Relaxed structures: amorphous Zn75Sn18Ga7 oxide

A learned potential made each cell by melting and quenching, and DFT then relaxed it at 0 K.

A cell of the glass, with its volume free (Ga4O56Sn8Zn34), relaxed in r2SCAN+rVV10:
102
Lattice="10.6118 0 0 0 10.6118 0 0 0 10.6118" pbc="T T T"
O 0.432 5.921 0.032
O 3.095 8.063 0.153
O 8.28 6.64 0.276
Ga 6.989 2.539 0.396
Ga 10.044 2.214 0.545
Zn 4.165 3.623 0.491
O 6.033 7.914 0.654
Zn 9.925 10.195 0.734
Zn 1.488 4.374 0.97
Zn 1.218 7.334 1.089
Zn 2.133 1.169 1.214
Sn 4.621 9.168 1.215
O 8.325 1.644 1.274
O 9.81 3.947 1.344
O 5.042 5.291 1.31
O 5.635 2.614 1.636
O 2.774 2.905 1.677
O 0.275 0.991 1.754
Zn 7.705 8.042 1.776
O 3.45 0.032 2.131
O 9.038 9.321 2.483
O 6.041 10.067 2.524
Zn 7.788 0.298 2.565
O 2.088 5.43 2.598
Zn 5 1.171 2.773
Zn 5.972 4.254 2.814
Zn 3.986 6.194 2.803
O 1.196 8.2 2.803
O 4.055 8.113 2.951
Zn 9.465 4.412 3.18
O 6.857 7.098 3.27
Zn 2.609 3.621 3.417
Zn 2.504 9.528 3.492
O 9.725 6.531 3.635
Zn 10.337 1.288 3.676
O 7.621 4.193 3.824
O 4.392 4.608 3.941
Zn 1.079 6.333 3.875
O 0.122 3.19 3.996
Zn 5.739 8.459 3.979
Sn 10.192 8.618 3.97
O 8.408 1.043 4.3
Zn 7.893 6.11 4.499
O 0.649 10.352 4.463
O 5.463 1.83 4.591
Zn 7.387 2.595 4.919
O 2.458 2.658 5.135
O 3.182 10.01 5.349
Zn 4.349 3.27 5.352
O 1.185 7.466 5.476
O 9.015 8.749 5.575
O 6.138 9.429 5.576
Zn 7.835 10.373 5.63
Zn 4.907 0.325 5.677
Sn 0.738 3.531 5.906
O 10.051 5.055 6.025
Zn 1.745 0.727 6.059
O 4.331 7.263 6.209
O 7.282 5.991 6.386
Sn 2.675 8.372 6.493
O 0.143 1.897 6.875
O 7.675 2.91 6.893
Zn 5.394 5.76 6.919
Zn 8.061 7.631 6.991
O 4.981 3.853 7.07
Zn 0.456 6.403 7.09
Zn 8.517 4.693 7.212
Zn 5.406 8.529 7.243
Zn 9.996 9.465 7.233
O 1.775 4.598 7.294
O 8.441 0.001 7.517
O 5.575 0.812 7.51
O 1.243 9.75 7.462
O 2.745 1.697 7.723
Zn 9.061 1.848 8.01
Ga 6.134 2.596 7.966
O 9.757 7.585 7.965
O 3.748 9.376 8.113
Zn 3.325 3.654 8.214
O 2.073 7.295 8.212
O 6.911 8.466 8.335
Zn 1.082 1.584 8.819
O 9.535 4.453 8.83
Sn 4.069 0.708 8.899
O 5.276 6.173 8.878
Zn 0.913 4.638 9.087
Sn 7.185 10.276 9.159
O 7.262 1.739 9.325
Sn 1.952 9.047 9.323
O 4.744 2.595 9.436
Zn 3.443 6.484 9.453
O 9.977 1.033 9.625
Zn 9.323 7.898 9.79
O 2.916 4.714 9.89
O 2.406 0.29 10.042
O 0.95 2.963 10.228
O 5.338 10.4 10.226
O 7.311 4.299 10.475
O 0.382 8.765 10.5
O 8.309 9.452 10.544
Ga 9.231 5.051 10.573
Sn 6.299 6.079 10.56

A cell of the glass, with its volume free (Ga2O56Sn9Zn35), relaxed in r2SCAN+rVV10:
102
Lattice="10.7247 0 0 0 10.7247 0 0 0 10.7247" pbc="T T T"
O 7.17 9.916 0.082
O 1.878 5.665 0.236
Zn 3.233 4.286 0.336
O 1.565 2.707 0.713
O 10.312 6.79 0.848
O 9.224 2.082 0.924
Zn 6.594 8.202 0.899
O 4.177 2.672 1.024
Zn 6.105 2.831 1.012
Zn 3.377 8.308 0.951
O 4.251 10.243 1.021
Sn 8.615 0.19 1.08
Sn 2.75 1.011 1.054
O 4.934 7.133 1.183
Zn 0.248 8.873 1.172
Sn 8.683 5.533 1.46
O 1.12 0.005 1.659
O 6.927 1.191 2.117
O 7.24 4.128 2.078
Sn 1.209 5.968 2.128
O 7.793 7.119 2.116
O 1.84 7.962 2.1
Zn 0.296 2.584 2.215
O 10.214 4.568 2.446
O 9.309 9.555 2.389
O 2.955 5.056 2.542
Zn 8.248 2.589 2.835
Sn 5.429 0.106 2.93
Zn 3.399 3.158 2.93
O 6.229 9.045 2.939
O 3.655 1.026 3.007
Zn 5.251 7.228 3.037
Zn 0.011 10.483 3.329
O 9.783 1.462 3.388
Zn 8.085 8.414 3.553
O 1.653 2.646 3.769
Zn 6.616 4.627 3.907
O 4.887 3.78 4.08
O 0.726 6.344 4.059
Zn 2.055 8.029 4.245
Zn 2.276 0.891 4.365
Zn 3.604 5.347 4.385
O 6.452 6.47 4.404
O 3.948 7.323 4.541
O 1.389 9.93 4.5
O 8.279 3.717 4.634
Zn 10.074 4.835 4.564
O 5.75 0.661 4.878
Zn 9.636 2.043 5.138
O 8.732 8.891 5.288
Zn 4.879 2.395 5.435
O 3.208 1.454 6.01
Zn 1.948 3.027 6.014
O 2.721 4.787 5.967
Sn 5.577 7.245 6.035
O 0.025 3.243 6.076
Zn 7.455 10.209 6.054
Zn 1.238 6.025 6.198
O 8.312 1.342 6.328
Zn 9.057 7.363 6.34
O 1.651 7.901 6.291
Zn 7.369 3.218 6.36
O 10.038 5.701 6.389
O 5.855 9.144 6.371
Zn 1.17 9.764 6.395
Zn 4.602 10.578 6.482
O 5.562 3.387 6.929
O 7.288 6.672 6.964
O 3.002 9.862 7.437
O 4.372 6.707 7.506
Ga 10.019 4.076 7.566
O 0.256 0.012 7.657
Ga 9.354 0.793 7.8
O 8.167 4.143 7.886
Zn 3.4 4.775 7.875
Zn 2.911 1.228 8.048
Sn 2.778 7.936 8.048
O 2.312 3.049 8.2
O 1.889 6.106 8.231
O 8.025 10.273 8.182
O 4.959 0.771 8.433
O 9.915 2.267 8.743
Sn 7.841 5.959 8.728
O 9.455 7.209 8.719
Zn 5.435 3.021 8.787
O 10.61 4.605 9.242
Zn 6.671 0.431 9.28
Zn 8.478 8.824 9.432
O 1.268 8.338 9.524
Zn 0.769 10.238 9.489
Zn 0.962 2.933 9.606
O 4.544 4.677 9.567
Sn 0.493 6.463 9.667
O 3.935 8.247 9.713
Zn 4.217 10.151 9.668
O 2.435 0.46 9.845
O 6.854 7.343 9.766
Zn 5.004 6.563 9.899
O 6.772 2.273 9.981
Zn 8.605 3.021 9.982
O 8.143 4.89 10.413
O 9.852 9.896 10.488

A cell of the glass, with its volume free (Ga4O56Sn8Zn34), relaxed in r2SCAN+rVV10:
102
Lattice="10.6872 0 0 0 10.6872 0 0 0 10.6872" pbc="T T T"
Zn 3.273 0.48 0.008
O 0.311 2.235 0.03
Zn 4.646 3.829 0.092
O 1.681 9.998 0.161
Zn 7.581 4.114 0.541
O 3.261 2.397 0.593
O 4.689 5.695 0.906
Zn 2.785 6.09 0.986
Ga 5.981 9.954 1.077
Zn 8.215 7.597 1.416
Zn 0.882 8.625 1.403
O 4.259 10.345 1.366
O 5.888 3.462 1.544
O 7.167 0.64 1.76
Zn 10.328 2.585 1.896
O 7.686 5.716 1.89
O 6.515 8.447 1.947
Zn 8.979 10.367 1.947
O 9.711 8.522 2.24
O 8.414 3.253 2.372
Ga 5.846 5.325 2.412
Zn 3.561 2.421 2.506
O 0.143 4.312 2.644
O 2.074 6.599 2.668
O 10.021 0.978 2.907
Zn 3.217 10.309 2.918
Sn 6.669 2.229 3.05
O 1.551 9.19 3.213
O 2.223 1.315 3.44
Sn 9.025 5.084 3.417
O 4.887 1.491 3.608
O 3.203 4.058 3.644
O 4.982 6.527 3.626
Zn 6.058 8.314 3.822
Zn 3.159 7.709 3.854
Zn 0.758 0.152 3.955
O 6.107 4.126 4.008
Sn 1.463 5.15 3.961
Zn 10.589 8.124 3.961
O 4.295 9.228 4.259
O 10.506 6.244 4.435
O 7.538 1.421 4.637
Zn 9.358 1.973 4.588
O 7.802 6.323 4.573
Zn 2.449 2.489 4.996
O 9.149 3.859 5.034
Sn 4.486 5.043 4.978
Zn 4.477 0.276 5.116
O 7.387 9.018 5.113
O 2.738 6.262 5.344
O 10.595 0.855 5.63
Zn 7.373 4.482 5.641
O 1.239 3.901 5.662
O 0.334 8.746 5.768
Zn 7.074 0.092 5.934
O 2.835 0.962 6.232
O 3.987 3.524 6.331
O 5.782 5.788 6.354
Sn 7.549 7.423 6.36
Zn 10.106 4.748 6.627
Zn 1.379 7.315 6.624
O 5.396 0.478 6.857
Sn 9.904 10.02 6.858
O 6.754 3.289 7.028
Zn 0.698 1.967 7.168
O 8.422 5.797 7.228
Zn 2.403 4.596 7.346
Zn 2.332 10.177 7.443
O 8.309 0.411 7.46
O 6.065 8.182 7.523
Sn 4.077 1.861 7.651
O 9.945 3.102 7.746
O 2.609 8.337 7.725
O 8.909 8.471 7.665
Zn 8.132 2.298 7.827
O 0.827 5.814 7.775
Zn 4.34 7.353 7.872
Sn 5.637 4.576 8.045
O 0.569 0.099 8.144
O 2.19 2.735 8.329
O 3.88 5.532 8.302
Zn 5.34 9.774 8.508
O 3.645 0.248 8.826
O 4.954 2.954 9.076
Zn 8.345 6.162 9.119
Zn 8.11 9.251 9.316
Zn 9.844 3.436 9.639
O 6.594 5.247 9.665
Ga 0.718 5.941 9.654
O 4.512 8.257 9.763
Zn 2.626 8.589 9.774
O 8.031 2.777 9.875
O 6.492 10.332 9.986
Zn 0.208 0.277 10.083
O 9.757 5.295 10.139
Ga 1.919 3.002 10.17
O 7.711 7.598 10.244
O 1.959 4.784 10.438
Zn 5.787 7.001 10.436
Zn 7.708 1.082 10.524
O 9.165 10.395 10.612
O 1.405 7.336 10.651

A cell of the glass, with its volume free (Ga2O53Sn8Zn34), relaxed in r2SCAN+rVV10:
97
Lattice="10.7628 0 0 0 10.7628 0 0 0 10.7628" pbc="T T T"
O 8.476 0.096 0.205
Sn 7.682 1.973 0.667
Zn 7.37 5.548 0.686
Zn 1.743 6.575 0.715
Ga 1.85 9.861 0.707
Zn 4.994 8.112 0.765
Zn 4.687 0.571 0.921
O 3.27 2.14 1.15
O 3.75 6.415 1.067
Zn 4.813 3.164 1.371
O 7.823 3.886 1.382
O 0.691 0.304 1.505
O 6.317 6.815 1.684
O 2.596 8.72 1.939
O 5.145 9.696 1.879
O 6.12 1.681 2.039
O 0.73 6.416 2.241
Zn 9.61 10.545 2.233
Zn 1.796 1.778 2.333
O 8.831 1.617 2.371
O 0.685 3.275 2.727
O 5.199 4.246 2.834
Sn 4.628 6.087 2.942
Zn 6.996 8.136 2.985
Zn 6.965 3.509 3.114
Zn 1.116 8.028 3.106
O 7.975 9.763 3.092
Ga 9.84 2.752 3.43
Zn 1.296 4.934 3.354
Zn 6.944 0.546 3.52
Sn 3.975 9.445 3.504
O 2.969 0.523 3.588
O 10.701 9.405 3.574
O 5.169 7.75 3.904
O 3.025 5.64 4.055
O 8.609 3.953 4.235
Zn 1.186 10.725 4.232
O 8.158 7.243 4.403
O 10.541 1.401 4.507
Zn 4.621 1.548 4.596
Zn 9.124 8.927 4.584
O 6.525 2.212 4.686
O 2.539 8.598 4.686
O 5.362 10.457 4.687
Zn 9.285 5.769 4.886
O 0.362 5.417 5.06
O 5.802 5.025 5.352
Zn 1.833 6.766 5.466
O 3.479 2.682 5.597
Zn 3.941 4.596 5.665
Zn 6.7 6.717 5.716
Sn 7.277 3.654 5.946
O 9.04 10.114 6.051
O 1.343 0.15 6.311
Sn 10.15 0.956 6.389
Zn 2.362 9.227 6.538
O 8.127 5.41 6.608
Zn 5.729 9.982 6.558
O 0.724 7.922 6.676
O 8.8 2.5 6.787
Zn 0.815 4.561 6.759
O 2.574 5.423 6.767
O 6.541 8.166 6.947
Sn 2.627 1.593 6.995
O 0.783 2.579 7.127
O 3.926 10.731 7.228
Zn 8.324 9.101 7.508
O 6.267 3.047 7.65
O 6.995 10.528 7.983
Zn 7.613 1.525 8.118
O 10.414 4.762 8.337
Zn 8.988 6.049 8.269
Zn 3.069 6.467 8.28
O 2.756 8.44 8.285
O 9.85 0.797 8.387
O 4.849 5.951 8.643
O 9.399 7.92 8.582
O 3.187 2.433 8.687
Zn 6.189 7.326 8.67
Sn 0.657 8.03 8.667
Sn 10.157 2.863 8.763
Zn 6.792 4.337 9
Zn 3.982 9.761 8.991
Zn 5.023 2.335 9.076
O 8.269 2.816 9.597
O 7.484 6.021 9.582
O 1.544 6.494 9.634
O 5.548 8.805 9.826
Zn 6.951 10.16 9.939
O 6.029 1.154 10.248
O 0.592 9.342 10.182
Zn 10.323 0.28 10.271
Zn 2.275 1.869 10.285
O 0.407 2.159 10.295
O 5.432 3.813 10.417
Zn 4.471 5.427 10.394
O 3.153 10.713 10.459

A cell of the glass, with its volume free (Ga4O56Sn8Zn34), relaxed in r2SCAN+rVV10:
102
Lattice="10.6734 0 0 0 10.6734 0 0 0 10.6734" pbc="T T T"
Ga 7.328 3.655 0.166
Zn 10.606 4.027 0.203
Zn 1.347 1.6 0.479
Zn 9.352 6.499 0.46
O 3.386 9.173 0.471
O 8.73 4.448 0.989
O 4.046 4.01 1.345
O 0.55 0.093 1.442
Sn 4.661 2.083 1.37
Zn 4.605 7.796 1.41
O 6.621 2.584 1.48
O 0.12 5.56 1.689
Zn 6.79 10.043 1.677
O 2.768 1.524 1.81
O 1.278 8.226 1.803
O 0.261 2.939 1.929
Sn 10.071 9.076 1.86
Zn 2.423 10.072 1.924
O 6.062 5.817 1.988
O 8.606 7.623 1.967
O 5.17 0.391 2.332
Zn 1.631 6.375 2.324
O 8.586 10.503 2.299
Zn 10.005 1.264 2.541
O 3.512 6.684 2.702
O 5.834 8.616 2.812
Sn 9.671 4.352 2.871
Sn 4.604 4.948 3.114
Zn 1.839 2.693 3.182
Sn 7.127 7.004 3.202
Zn 6.906 2.191 3.411
O 8.809 2.569 3.58
O 2.712 4.329 3.817
O 2.937 9.609 3.782
O 5.216 3.134 3.864
O 8.418 5.521 3.921
O 10.368 9.286 3.9
O 0.683 1.441 4.244
Zn 2.624 7.781 4.195
Sn 4.886 10.247 4.188
O 0.897 6.664 4.279
Zn 8.419 10.037 4.291
O 6.702 0.505 4.5
O 0.032 4.084 4.697
O 5.798 5.885 4.662
O 7.983 8.102 4.723
Zn 1.202 10.315 4.671
Zn 9.964 7.573 4.804
Sn 9.89 2.334 5.435
Zn 7.377 4.782 5.415
Sn 1.659 5.122 5.418
O 3.941 0.779 5.549
Zn 4.237 2.692 5.541
O 5.251 8.902 5.67
O 9.086 0.455 5.816
O 2.903 6.826 5.887
Zn 4.853 7.004 5.925
O 8.013 3.056 6.134
Zn 7.242 1.257 6.234
O 2.752 3.778 6.496
Zn 7.827 7.585 6.558
O 1.269 9.707 6.55
O 9.824 7.929 6.862
Zn 1.289 7.788 6.968
O 0.738 5.732 7.14
Zn 2.869 10.657 7.102
O 0.005 2.41 7.221
O 5.384 3.265 7.17
O 7.763 5.641 7.194
Zn 9.985 9.948 7.159
Ga 5.685 9.566 7.348
Zn 4.142 4.678 7.638
O 6.233 0.615 7.702
O 5.009 6.403 7.764
Zn 7.184 3.75 7.917
Zn 1.727 2.783 8.009
O 6.898 8.373 8.014
Zn 9.48 6.164 8.087
Zn 4.705 1.876 8.344
O 4.114 9.494 8.298
O 2.888 1.363 8.388
O 9.076 10.625 8.738
Zn 9.784 1.767 8.827
Ga 1.508 5.679 8.862
O 1.947 7.514 8.899
Zn 3.869 7.661 8.879
Ga 6.48 6.55 9.029
O 2.979 4.689 9.25
O 7.994 2.59 9.384
Zn 7.248 0.763 9.454
O 10.547 5.532 9.637
O 8.196 6.882 9.601
Zn 8.373 8.901 9.589
O 6.266 4.648 9.654
O 0.619 2.594 9.771
Zn 4.691 10.15 10.137
O 5.047 1.412 10.208
O 5.028 7.01 10.311
O 6.731 9.848 10.444
Zn 4.487 5.115 10.526
Zn 1.445 8.433 10.525
O 10.115 8.537 10.57

A cell of the glass, with its volume free (Ga4O56Sn8Zn34), relaxed in r2SCAN+rVV10:
102
Lattice="10.7202 0 0 0 10.7202 0 0 0 10.7202" pbc="T T T"
O 3.794 2.025 0.339
Zn 7.484 8.681 0.417
Zn 4.521 8.454 0.515
O 2.406 7.846 0.573
Zn 10.301 4.656 0.703
Zn 6.86 5.707 0.733
O 9.228 0.515 0.915
O 1.207 10.592 1.035
O 6.192 9.915 1.23
Zn 0.068 1.681 1.354
O 6.539 2.455 1.514
O 2.554 4.669 1.512
Zn 7.482 0.69 1.602
O 5.47 6.874 1.58
Zn 2.941 0.664 1.672
O 9.333 3.165 1.735
O 8.719 8.397 1.82
Zn 10.196 9.679 1.835
O 3.705 9.527 2.034
Zn 4.16 5.656 2.18
O 10.441 5.484 2.543
O 7.906 5.736 2.524
O 1.593 1.889 2.588
Zn 2.379 8.264 2.606
Ga 9.456 7.117 2.871
O 0.495 8.143 2.943
Zn 2.717 3.284 3.103
Zn 1.469 5.767 3.142
Sn 5.359 9.994 3.089
O 4.224 1.14 3.299
Zn 6.58 6.937 3.302
O 4.494 4.045 3.398
Sn 8.923 4.144 3.449
O 6.862 0.7 3.547
Sn 5.814 2.518 3.537
O 3.083 6.652 3.558
O 9.896 10.575 3.814
Zn 0.494 1.213 4.05
O 6.419 8.67 4.13
O 7.213 3.659 4.406
O 10.129 2.773 4.455
O 2.019 4.362 4.632
O 9.013 7.73 4.608
Zn 10.581 8.955 4.643
Zn 8.29 0.209 4.804
O 4.144 9.603 4.763
Zn 3.917 5.343 5.049
O 5.663 6.337 4.961
O 9.549 5.161 5.175
Sn 3.672 0.696 5.401
O 1.731 1.106 5.549
O 5.127 2.02 5.574
Ga 5.228 8.143 5.565
Sn 0.374 4.016 5.715
Zn 6.681 5.027 5.976
Zn 9.169 6.821 6.196
O 0.742 8.762 6.267
O 7.991 0.666 6.574
O 3.708 7.489 6.601
Zn 1.73 7.235 6.757
O 4.504 4.518 6.908
Zn 1.295 10.446 6.957
O 1.27 5.351 7.077
O 5.785 9.12 7.167
Zn 8.648 2.28 7.344
Zn 5.636 2.861 7.267
O 3.374 10.635 7.284
O 10.493 3.143 7.409
O 7.406 3.782 7.363
Zn 2.777 4.221 7.621
O 6.616 6.264 7.645
Zn 6.794 0.078 7.965
O 9.281 6.293 7.96
Sn 3.963 8.821 8.131
Zn 10.49 4.829 8.522
Zn 6.854 7.949 8.559
O 2.493 2.627 8.682
Zn 4.966 5.709 8.665
O 2.056 7.966 8.678
O 0.798 0.102 8.763
O 5.631 1.59 8.759
Ga 7.67 5.138 8.762
Zn 0.41 1.981 8.911
Zn 3.719 1.074 9.01
O 9.061 1.606 9.161
O 7.59 9.588 9.309
O 3.161 5.168 9.501
O 4.914 7.619 9.455
Zn 9.628 7.223 9.706
Zn 9.319 10.474 9.674
O 3.521 9.989 9.818
O 8.95 4.364 9.887
O 6.115 4.553 9.976
Ga 2.101 6.595 10.014
O 0.421 5.879 10.104
Sn 1.527 9.475 10.138
O 7.751 6.903 10.178
O 10.344 8.868 10.243
Zn 5.68 2.654 10.499
O 0.646 2.998 10.647
Sn 2.566 3.507 10.585
Zn 8.549 2.62 10.708
